Relaxed structures: NaBVO4

In NaBVO4, every B atom was replaced by Al, P or Ga. Each began in the structure of NaBVO4, and the atoms and the lattice relaxed within its symmetry.

NaBVO4 (I-4), spin-polarized, relaxed in r2SCAN:
{"group": "I-4", "cell": {"a": 4.812, "c": 7.34}, "sites": [["B", "2d", 0, 0.5, 0.75], ["Na", "2a", 0, 0, 0], ["O", "8g", 0.125, 0.278, 0.6387], ["V", "2b", 0, 0, 0.5]]}

NaBVO4 (I-4), spin-polarized, relaxed in r2SCAN+D3(BJ):
{"group": "I-4", "cell": {"a": 4.791, "c": 7.309}, "sites": [["B", "2d", 0, 0.5, 0.75], ["Na", "2a", 0, 0, 0], ["O", "8g", 0.1277, 0.2781, 0.6389], ["V", "2b", 0, 0, 0.5]]}

NaAlVO4 (I-4), spin-polarized, relaxed in PBEsol:
{"group": "I-4", "cell": {"a": 5.112, "c": 7.842}, "sites": [["Al", "2d", 0, 0.5, 0.75], ["Na", "2a", 0, 0, 0], ["O", "8g", 0.1437, 0.2575, 0.6215], ["V", "2b", 0, 0, 0.5]]}

NaAlVO4 (I-4), spin-polarized, relaxed in r2SCAN+D3(BJ):
{"group": "I-4", "cell": {"a": 5.149, "c": 7.475}, "sites": [["Al", "2d", 0, 0.5, 0.75], ["Na", "2a", 0, 0, 0], ["O", "8g", 0.1489, 0.262, 0.6184], ["V", "2b", 0, 0, 0.5]]}

NaAlVO4 (I-4), spin-polarized, relaxed in HSE06:
{"group": "I-4", "cell": {"a": 5.16, "c": 7.708}, "sites": [["Al", "2d", 0, 0.5, 0.75], ["Na", "2a", 0, 0, 0], ["O", "8g", 0.1392, 0.2614, 0.6183], ["V", "2b", 0, 0, 0.5]]}

NaPVO4 (I-4), spin-polarized, relaxed in PBEsol:
{"group": "I-4", "cell": {"a": 5.435, "c": 6.628}, "sites": [["Na", "2a", 0, 0, 0], ["O", "8g", 0.1418, 0.3113, 0.6179], ["P", "2d", 0, 0.5, 0.75], ["V", "2b", 0, 0, 0.5]]}

NaPVO4 (I-4), spin-polarized, relaxed in r2SCAN+D3(BJ):
{"group": "I-4", "cell": {"a": 5.42, "c": 6.561}, "sites": [["Na", "2a", 0, 0, 0], ["O", "8g", 0.1457, 0.315, 0.6179], ["P", "2d", 0, 0.5, 0.75], ["V", "2b", 0, 0, 0.5]]}

NaGaVO4 (I-4), spin-polarized, relaxed in PBEsol:
{"group": "I-4", "cell": {"a": 5.086, "c": 8.155}, "sites": [["Ga", "2d", 0, 0.5, 0.75], ["Na", "2a", 0, 0, 0], ["O", "8g", 0.1562, 0.2473, 0.6204], ["V", "2b", 0, 0, 0.5]]}

NaGaVO4 (I-4), spin-polarized, relaxed in r2SCAN+D3(BJ):
{"group": "I-4", "cell": {"a": 4.999, "c": 8.239}, "sites": [["Ga", "2d", 0, 0.5, 0.75], ["Na", "2a", 0, 0, 0], ["O", "8g", 0.1615, 0.2442, 0.6242], ["V", "2b", 0, 0, 0.5]]}

NaGaVO4 (I-4), spin-polarized, relaxed in HSE06:
{"group": "I-4", "cell": {"a": 5.041, "c": 8.379}, "sites": [["Ga", "2d", 0, 0.5, 0.75], ["Na", "2a", 0, 0, 0], ["O", "8g", 0.151, 0.246, 0.6223], ["V", "2b", 0, 0, 0.5]]}

NaPVO4 (I-4), held on the lattice of NaBVO4, spin-polarized, relaxed in r2SCAN:
{"group": "I-4", "cell": {"a": 4.813, "c": 7.339}, "sites": [["Na", "2a", 0, 0, 0], ["O", "8g", 0.1788, 0.3033, 0.6369], ["P", "2d", 0, 0.5, 0.75], ["V", "2b", 0, 0, 0.5]]}

NaPVO4 (I-4), held on the lattice of NaBVO4, spin-polarized, relaxed in PBEsol:
{"group": "I-4", "cell": {"a": 4.837, "c": 7.311}, "sites": [["Na", "2a", 0, 0, 0], ["O", "8g", 0.1769, 0.3002, 0.6361], ["P", "2d", 0, 0.5, 0.75], ["V", "2b", 0, 0, 0.5]]}

NaPVO4 (I-4), held on the lattice of NaBVO4, spin-polarized, relaxed in r2SCAN+D3(BJ):
{"group": "I-4", "cell": {"a": 4.79, "c": 7.311}, "sites": [["Na", "2a", 0, 0, 0], ["O", "8g", 0.1807, 0.3025, 0.6373], ["P", "2d", 0, 0.5, 0.75], ["V", "2b", 0, 0, 0.5]]}
